Relaxed structures: amorphous Ge53Zr47 oxide

A learned potential made each cell by melting and quenching, and DFT then relaxed it at 0 K.

A cell of the glass, with its volume free (Ge18O68Zr16), relaxed in r2SCAN+rVV10:
102
Lattice="11.1882 0 0 0 11.1882 0 0 0 11.1882" pbc="T T T"
Ge 6.567 9.502 0.014
O 3.37 0.199 0.312
Zr 7.67 1.513 0.434
O 8.48 9.271 0.436
Ge 0.078 0.911 0.479
O 7.342 3.645 0.582
O 9.575 1.129 0.704
O 6.446 11.127 0.683
Zr 3.32 2.225 0.869
O 8.235 6.206 1.008
O 0.687 10.509 0.955
Ge 9.199 7.749 1.099
O 2.278 8.581 1.205
O 6.182 8.352 1.347
O 1.224 1.89 1.386
O 5.186 2.536 1.376
O 10.806 7.929 1.817
O 5.606 5.141 2.284
Zr 2.452 10.222 2.331
Ge 6.583 3.519 2.352
O 7.217 1.8 2.48
O 2.665 3.511 2.529
O 3.342 1.063 2.691
O 8.459 7.911 2.765
O 4.489 10.056 2.924
Ge 5.908 9.001 2.963
O 7.933 4.374 3.149
Zr 7.229 6.267 3.132
Zr 5.401 0.903 3.162
Ge 1.639 2.032 3.302
Zr 3.945 4.741 3.44
O 3.189 6.544 3.378
O 6.968 10.426 3.376
O 1.242 0.234 3.607
O 0.006 2.675 3.58
O 5.39 3.046 3.836
O 1.682 8.968 3.892
O 10.091 9.957 3.94
O 5.902 7.607 3.969
Zr 10.168 7.827 3.981
O 0.444 6.492 4.093
Ge 1.975 7.268 4.358
Ge 8.476 10.557 4.418
O 8.546 1.038 4.814
O 8.676 6.5 4.762
O 2.418 2.231 4.941
O 5.117 0.948 5.129
Zr 10.088 2.378 5.129
O 6.413 5.012 5.232
Zr 0.794 10.345 5.336
O 3.777 4.589 5.452
O 8.068 9.286 5.545
Ge 8.025 5.249 5.804
Zr 5.362 3.105 5.929
O 10.966 8.476 5.855
O 10.941 0.728 6.032
O 9.075 3.899 5.97
O 2.954 10.311 6.044
O 2.454 7.297 6.069
O 0.29 3.403 6.364
Ge 1.955 2.766 6.532
Ge 4.245 0.242 6.663
O 3.902 2.006 7.016
O 6.875 2.385 6.981
O 10.559 6.024 7.123
O 5.773 10.631 7.108
Zr 3.372 5.724 7.212
Zr 7.231 9.373 7.346
Ge 10.734 7.696 7.449
O 0.789 10.139 7.439
O 6.307 7.611 7.53
O 7.98 5.477 7.571
O 5.196 4.929 7.695
O 2.418 4.032 7.767
Zr 2.514 8.9 7.824
O 8.64 11.08 7.769
O 1.457 1.654 7.894
Ge 7.938 1.509 8.038
O 9.589 2.212 7.993
Zr 10.039 4.324 8.023
O 9.223 8.412 8.088
Zr 10.85 0.407 8.195
Ge 6.438 6.049 8.257
O 3.582 7.29 8.361
O 3.575 10.77 8.404
O 0.844 7.841 8.605
Ge 1.539 2.854 9.257
O 0.327 4.054 9.335
O 7.413 9.389 9.538
O 7.356 1.574 9.665
O 9.05 4.56 9.791
Ge 9.167 9.063 9.807
O 10.488 10.226 9.827
O 2.258 9.38 9.888
O 0.493 1.363 10.006
O 6.583 5.983 10.007
Ge 3.709 10.373 10.13
O 2.918 2.945 10.273
O 5.024 9.293 10.337
O 10.038 7.657 10.596
Ge 7.844 5.079 10.86
Zr 0.785 8.714 11.15

A cell of the glass, with its volume free (Ge18O68Zr16), relaxed in r2SCAN+rVV10:
102
Lattice="11.1292 0 0 0 11.1292 0 0 0 11.1292" pbc="T T T"
Zr 4.902 1.178 0.287
O 5.158 8.339 0.343
O 2.124 8.979 0.426
O 3.497 6.391 0.606
O 10.211 2.695 0.674
O 8.442 9.118 0.709
Ge 5.297 6.581 0.815
Zr 0.491 7.213 0.986
O 7.915 4.379 1.327
O 9.769 6.783 1.505
O 0.585 0.538 1.636
O 5.025 4.736 1.573
O 0.871 5.042 1.597
O 3.58 0.42 1.665
O 11.061 9.075 1.717
O 8.219 1.713 1.825
Ge 6.423 3.77 1.983
Zr 1.856 10.242 1.997
O 6.494 6.798 2.113
O 6.324 10.26 2.115
Zr 2.993 5.206 2.19
Ge 9.375 9.252 2.153
O 5.713 2.108 2.255
Zr 10.252 1.498 2.45
O 3.055 3.216 2.446
Zr 8.333 6.094 2.688
O 1.757 7.094 2.656
O 9.173 10.863 2.834
O 3.601 9.047 2.951
Ge 0.205 4.582 3.175
Ge 5.199 9.642 3.336
Zr 7.252 0.645 3.367
Zr 3.768 1.686 3.419
O 8.752 8.234 3.492
O 0.177 2.86 3.554
O 6.858 4.313 3.689
O 3.976 6.358 3.687
O 9.832 5.14 3.775
O 2.275 0.449 3.876
Ge 2.689 7.815 3.941
O 1.259 9.251 3.951
O 5.102 0.079 4.147
O 1.708 5.016 4.096
O 8.778 2.253 4.312
O 5.825 8.361 4.361
O 10.865 0.551 4.734
O 7.529 6.565 4.72
O 7.512 10.335 4.833
Zr 5.615 5.997 4.938
Ge 7.58 8.459 4.914
Ge 1.176 10.712 4.928
O 6.51 1.759 5.065
Ge 7.423 3.289 5.144
O 3.468 2.806 5.179
Ge 2.273 4.114 5.511
Zr 10.455 2.346 5.661
O 2.791 7.845 5.663
O 6.105 4.21 6
O 0.776 3.592 6.182
O 3.563 5.101 6.223
O 8.768 3.56 6.456
O 1.756 10.607 6.543
Zr 6.513 0.133 6.588
O 5.404 6.936 6.687
O 7.646 8.436 6.675
O 5.317 9.801 7.116
Zr 4.573 3.159 7.15
O 10.487 1.472 7.417
Zr 3.281 6.951 7.367
O 8.165 0.065 7.596
O 5.715 1.676 7.62
O 2.8 2.286 7.688
Ge 6.129 8.325 7.723
O 1.694 5.854 7.823
O 10.044 5.607 8.038
Ge 8.868 4.346 8.078
Ge 1.337 9.945 8.101
Ge 9.691 0.258 8.401
O 10.755 9.963 8.402
O 7.257 4.729 8.472
O 2.15 8.457 8.479
O 4.597 4.397 8.735
O 4.549 7.78 8.783
Ge 0.424 5.765 8.962
Ge 2.43 1.541 9.185
O 6.968 8.787 9.211
O 2.451 10.863 9.16
O 9.354 3.266 9.425
Ge 6.018 4.53 9.714
O 0.779 1.582 9.783
O 0.819 4.321 9.907
O 9.336 0.721 10.038
O 0.347 7.003 10.156
Zr 3.564 8.984 10.156
Ge 10.976 2.953 10.256
O 3.551 2.106 10.372
O 4.743 10.556 10.429
O 6.201 6.019 10.543
O 6.298 3.056 10.71
O 6.858 0.557 10.973
Zr 8.196 2.077 10.992
Zr 6.746 9.595 10.977

A cell of the glass, with its volume free (Ge18O68Zr16), relaxed in r2SCAN+rVV10:
102
Lattice="11.1038 0 0 0 11.1038 0 0 0 11.1038" pbc="T T T"
O 6.635 6.211 0.313
Zr 11.085 7.976 0.33
O 4.87 8.123 0.264
O 7.32 9.734 0.255
O 9.846 9.692 0.435
Ge 0.945 4.431 0.782
Ge 7.053 4.563 0.964
O 10.074 1.268 1.377
O 5.614 3.667 1.426
Ge 5.899 7.377 1.479
O 2.448 4.745 1.589
O 4.891 10.672 1.633
O 9.957 7.151 1.685
O 1.146 8.814 1.651
O 10.62 4.235 1.926
Zr 8.397 9.706 2.099
Zr 5.981 1.537 2.202
O 7.948 5.103 2.346
O 7.553 0.263 2.404
O 4.828 6.338 2.415
Ge 10.644 2.467 2.486
O 6.988 8.254 2.454
O 1.261 2.428 2.618
Zr 4.005 4.181 2.646
O 4.034 2.158 2.776
Zr 9.599 5.86 3.189
Ge 4.338 10.219 3.228
Zr 0.885 9.779 3.391
O 2.737 10.855 3.416
O 6.895 2.703 3.504
O 4.175 8.545 3.489
O 9.932 9.605 3.672
O 9.608 2.082 3.882
O 5.401 0.25 4.12
Zr 2.381 1.748 4.226
Ge 4.654 6.945 4.154
O 0.653 0.516 4.329
O 5.143 5.073 4.34
O 3.068 3.743 4.533
O 0.323 5.888 4.479
O 8.698 7.218 4.469
O 9.396 4.484 4.712
O 1.346 8.574 4.83
O 3.154 6.44 4.909
O 7.417 9.715 4.923
Zr 7.796 3.219 5.15
Ge 10.611 1.55 5.292
Ge 1.521 6.916 5.254
O 5.849 7.477 5.299
O 0.787 2.795 5.467
Ge 6.537 11.059 5.509
Ge 7.388 6.69 5.559
Ge 4.369 4.189 5.659
Zr 9.22 9.307 5.715
O 7.645 1.259 5.878
O 7.164 5.022 5.941
O 3.218 1.372 6.031
O 5.505 2.844 5.97
O 10.075 0.113 6.205
Zr 10.853 4.555 6.213
O 9.597 2.674 6.489
O 5.471 0.005 6.912
O 1.249 6.255 6.858
O 8.069 7.733 6.861
O 10.65 8.473 6.879
Ge 4.658 1.559 6.953
O 3.822 4.654 7.246
O 9.633 5.544 7.461
O 8.17 10.28 7.613
Zr 8.95 1.074 7.79
O 1.795 10.083 7.879
O 0.607 4.198 8.13
Ge 8.559 6.63 8.216
Ge 0.355 9.161 8.226
O 7.442 2.334 8.449
O 2.189 1.679 8.615
O 4.71 2.248 8.572
O 6.967 6.095 8.589
Ge 4.157 3.89 8.863
Zr 1.722 6.014 8.867
O 10.636 1.757 9.002
O 3.516 6.772 8.982
O 10.301 10.206 9.044
Ge 2.348 0.032 9.186
Ge 1.012 2.857 9.161
O 6.27 8.821 9.289
O 0.831 7.902 9.394
O 9.145 7.643 9.547
Zr 8.257 9.486 9.547
O 2.555 4.128 9.589
Zr 5.431 6.831 9.594
O 3.963 10.706 9.574
O 5.2 4.755 9.901
O 8.51 0.614 9.973
Ge 7.31 2.017 10.145
O 1.341 10.999 10.617
Zr 10.571 0.525 10.717
Zr 5.376 10.105 10.799
O 0.667 2.958 10.93
O 0.712 5.875 10.871
O 6.079 1.204 11.1
O 7.941 3.405 11.077

A cell of the glass, with its volume free (Ge18O68Zr16), relaxed in r2SCAN+rVV10:
102
Lattice="11.0302 0 0 0 11.0302 0 0 0 11.0302" pbc="T T T"
Zr 8.468 8.632 0.011
O 3.908 1.167 0.146
Ge 7.326 5.423 0.158
O 6.157 8.156 0.198
O 2.677 3.921 0.353
O 10.41 5.742 0.379
Zr 1.451 5.395 0.619
Ge 8.247 0.634 0.708
O 1.039 1.557 0.759
O 9.698 1.62 0.888
Ge 4.798 9.037 1.012
O 1.128 8.554 1.297
O 7.61 10.079 1.25
Zr 2.858 2.238 1.456
Ge 9.515 4.512 1.455
O 4.966 3.054 1.597
O 9.457 8.11 1.596
O 7.982 5.469 1.812
O 0.248 4.04 1.887
O 3.841 7.916 1.9
O 5.13 10.347 2.132
O 7.53 1.038 2.473
O 1.879 5.981 2.504
Zr 10.931 1.51 2.633
O 9.222 3.281 2.785
O 10.496 10.653 2.758
Zr 10.843 8.729 2.854
Ge 6.741 10.328 2.857
O 1.941 0.998 2.97
O 2.811 3.392 3.267
O 7.088 8.621 3.296
Zr 4.917 3.704 3.466
Ge 8.082 2.255 3.668
O 4.538 5.618 3.705
Zr 3.279 7.221 3.685
Zr 0.974 4.654 3.843
O 4.514 1.624 3.952
O 1.289 7.989 4.205
O 6.751 3.099 4.348
O 0.569 2.707 4.436
O 9.666 7.971 4.445
O 9.383 1.41 4.49
O 6.642 10.873 4.545
Zr 2.518 1.697 4.735
Ge 7.938 8.011 4.674
O 10.634 5.578 4.813
O 3.98 8.587 5.019
O 7.262 6.41 5.084
Ge 5.338 0.726 5.226
O 2.159 5.7 5.286
O 0.973 0.566 5.617
O 3.769 0.07 5.739
O 3.682 3.296 5.688
Zr 0.298 7.205 5.875
O 7.704 9.013 6.122
Zr 10.451 2.004 6.227
Ge 3.36 4.867 6.295
Ge 6.224 5.987 6.412
O 4.493 6.202 6.359
O 10.97 9.087 6.531
Ge 3.553 9.354 6.552
O 6.064 1.402 6.652
O 8.676 2.752 6.717
O 6.145 4.295 6.758
Ge 6.976 2.806 7.039
O 0.817 3.278 6.973
Ge 0.729 10.497 7.002
O 2.45 7.925 7.057
O 9.476 7.193 7.49
Ge 8.082 8.189 7.603
O 2.365 10.39 7.646
O 10.667 0.555 7.818
O 0.759 6.352 7.784
O 6.629 7.048 7.768
O 4.757 9.592 7.848
O 2.826 4.777 8.04
Ge 2.436 6.753 8.417
O 9.05 4.857 8.461
Ge 1.486 3.497 8.565
O 7.109 2.836 8.837
O 4.613 1.779 8.887
O 7.538 9.048 9.022
O 4.051 6.941 9.093
O 1.837 1.867 9.18
Zr 10.276 6.193 9.232
Zr 5.464 8.282 9.213
O 10.107 2.416 9.28
Ge 8.724 3.395 9.286
Zr 3.42 0.347 9.356
O 0.7 4.578 9.685
O 10.316 8.232 9.97
O 1.289 10.27 10.035
O 1.652 7.101 10.107
Zr 10.95 0.886 10.223
O 8.141 6.67 10.254
O 4.198 9.607 10.439
Zr 5.472 2.605 10.559
O 5.888 4.696 10.619
Ge 0.865 8.684 10.644
O 9.312 10.634 10.575
O 6.927 1.383 10.909
O 8.476 3.897 11.013

A cell of the glass, with its volume free (Ge18O68Zr16), relaxed in r2SCAN+rVV10:
102
Lattice="11.0132 0 0 0 11.0132 0 0 0 11.0132" pbc="T T T"
O 1.365 2.068 0.217
O 3.369 0.85 1.04
O 7.822 2.327 0.993
O 2.982 4.653 1.248
O 1.08 6.018 1.159
O 10.797 8.817 1.207
O 6.73 4.873 1.26
O 3.611 7.318 1.325
O 7.494 10.387 1.322
Ge 5.102 0.61 1.393
O 10.2 3.487 1.401
O 6.809 7.616 1.432
O 5.041 9.772 1.363
O 4.936 2.919 1.474
Ge 10.665 7.045 1.49
Zr 0.548 10.88 1.746
O 9.803 0.824 1.817
Zr 2.783 2.727 1.865
Ge 7.561 6.212 2.101
Ge 9.067 2.423 2.348
O 9.301 6.211 2.272
Ge 3.896 8.74 2.319
Ge 6.77 9.158 2.319
O 2.308 9.667 2.529
O 1.3 1.465 2.817
Zr 2.339 5.811 2.929
O 5.794 0.812 3.008
Zr 5.741 3.899 3.134
O 0.68 7.25 3.223
O 7.781 3.161 3.421
O 1.746 3.831 3.425
O 5.364 8.716 3.516
O 8.111 8.791 3.492
O -0.001 9.897 3.531
O 3.865 2.481 3.635
O 4.205 5.109 3.636
O 7.123 5.609 3.731
O 3.113 7.722 3.761
Ge 1.395 8.733 3.877
O 10.023 2.74 4.007
Ge 0.711 2.337 4.316
Ge 9.421 9.611 4.281
O 10.471 5.286 4.642
O 8.906 0.159 4.812
Zr 8.665 4.553 4.761
Zr 5.203 1.253 4.921
O 4.092 10.587 5.042
O 5.567 3.402 5.123
Zr 3.456 3.821 5.221
O 2.285 5.711 5.175
O 0.932 0.882 5.31
Zr 4.14 8.587 5.371
O 10.177 8.574 5.479
O 2.011 9.125 5.493
Ge 0.753 5.09 5.75
O 1.25 3.36 5.82
O 3.55 1.878 6.129
O 8.571 6.557 6.131
O 6.635 0.762 6.181
Zr 2.406 0.149 6.334
O 4.953 7.004 6.304
Ge 8.293 0.405 6.459
O 8.264 4.103 6.673
Ge 9.337 8.05 6.933
O 8.386 9.709 7.109
O 9.326 1.552 7.202
O 0.344 5.581 7.316
O 3.958 9.434 7.29
O 3.801 4.597 7.386
Ge 7.91 5.817 7.623
Ge 4.798 6.077 7.742
O 1.722 0.121 8.18
O 6.32 5.414 8.206
O 8.016 7.642 8.209
O 10.586 7.958 8.194
Zr 9.041 3.062 8.472
O 9.037 5.226 8.814
Ge 7.592 9.367 8.819
O 7.271 0.102 8.95
Ge 4.354 8.894 8.898
Ge 3.385 3.831 8.992
O 3.982 7.071 9.003
O 3.385 2.146 9.142
Zr 0.062 5.836 9.23
O 6.021 8.726 9.316
O 7.349 2.866 9.377
O 2.022 4.835 9.481
O 10.747 3.777 9.592
O 1.434 7.365 9.94
Zr 2.447 0.521 9.954
O 8.942 9.581 10.013
O 9.687 1.581 10.074
O 4.593 4.537 10.072
Zr 10.83 8.818 10.095
O 3.489 9.815 10.055
O 10.047 6.944 10.746
Zr 7.962 0.562 10.801
Zr 2.856 6.205 10.834
O 0.812 10.535 10.76
O 5.878 1.163 10.924
Zr 6.223 3.367 10.946
Ge 10.755 2.682 10.965

A cell of the glass, with its volume free (Ge18O68Zr16), relaxed in r2SCAN+rVV10:
102
Lattice="11.0426 0 0 0 11.0426 0 0 0 11.0426" pbc="T T T"
Zr 6.019 4.232 0.128
Ge 0.683 6.655 0.114
O 5.413 9.486 0.133
Ge 7.126 9.994 0.079
O 3.77 0.299 0.204
O 0.427 4.73 0.233
O 8.133 8.585 0.181
O 8.65 0.097 0.268
O 10.088 7.255 0.281
O 0.445 10.83 0.324
O 4.368 3.185 0.459
Ge 9.824 3.934 0.55
Ge 3.374 1.883 0.95
O 10.303 2.321 1.065
Zr 8.149 6.684 1.158
O 7.248 3.184 1.378
Ge 4.605 6.457 1.51
O 1.534 7.216 1.505
O 9.188 5.054 1.694
O 6.221 5.807 1.734
O 6.755 10.672 1.77
O 1.871 1.837 1.914
Zr 4.638 10.27 1.937
Ge 8.431 0.228 2.047
O 4.244 8.053 2.218
O 3.563 5.245 2.271
O 4.26 1.19 2.47
O 9.364 9.865 2.508
O 2.596 10.12 2.538
O 7.914 7.529 2.92
Ge 1.804 0.585 3.143
Ge 7.228 3.048 3.124
Zr 2.219 8.137 3.062
O 0.118 0.383 3.292
O 8.142 1.383 3.293
O 5.574 3.031 3.669
Ge 3.352 5.084 4.004
Ge 10.33 10.014 4.019
O 5.17 10.507 4.016
O 0.629 8.787 4.095
O 2.152 6.403 4.196
O 8.263 3.543 4.419
Zr 4.674 1.479 4.588
Ge 8.025 7.634 4.624
O 2.543 0.869 4.706
O 2.667 3.676 4.735
O 4.878 5.629 4.754
O 9.286 8.809 4.996
O 3.2 8.487 5.144
O 8.741 6.175 5.311
O 6.507 8.093 5.346
O 9.805 0.1 5.398
Zr 8.668 1.895 5.558
Zr 4.922 9.304 5.629
O 6.367 1.512 5.763
Zr 1.667 7.292 6.043
O 0.617 5.4 6.105
O 10.239 2.78 6.322
O 4.055 0.053 6.398
Ge 5.039 5.093 6.429
Ge 10.033 5.99 6.464
Ge 2.295 0.25 6.635
O 1.009 10.076 6.601
O 4.356 3.398 6.68
Zr 2.148 3.81 6.837
O 6.692 4.455 6.764
O 3.133 5.771 6.761
O 10.723 7.627 6.853
Zr 9.986 9.636 6.92
O 7.993 10.102 6.923
O 1.959 1.87 7.127
O 8.102 2.143 7.596
Zr 6.07 2.467 7.627
O 5.333 9.209 7.721
O 9.288 5.145 7.794
O 5.37 6.214 7.883
O 2.314 7.795 7.872
Ge 7.091 9.153 8.033
O 7.77 7.576 8.225
Zr 9.862 2.982 8.308
O 0.684 3.976 8.451
Zr 7.382 5.582 8.489
O 2.608 10.578 8.616
O 5.104 1.229 8.845
O 3.168 4.309 8.897
Zr 3.653 6.438 8.95
O 9.856 9.694 8.915
O 6.337 3.822 9.249
Ge 2.099 8.984 9.159
O 10.668 1.53 9.37
O 6.893 10.333 9.388
Zr 4.607 10.512 9.444
Ge 1.683 4.152 9.895
O 1.802 6.044 9.932
O 3.586 8.403 9.892
O 9.074 3.852 10.034
O 0.824 8.431 10.193
O 7.305 5.874 10.492
O 1.88 2.46 10.623
O 4.517 5.988 10.836
Zr 10.109 9.415 10.796
Ge 0.341 1.465 10.964
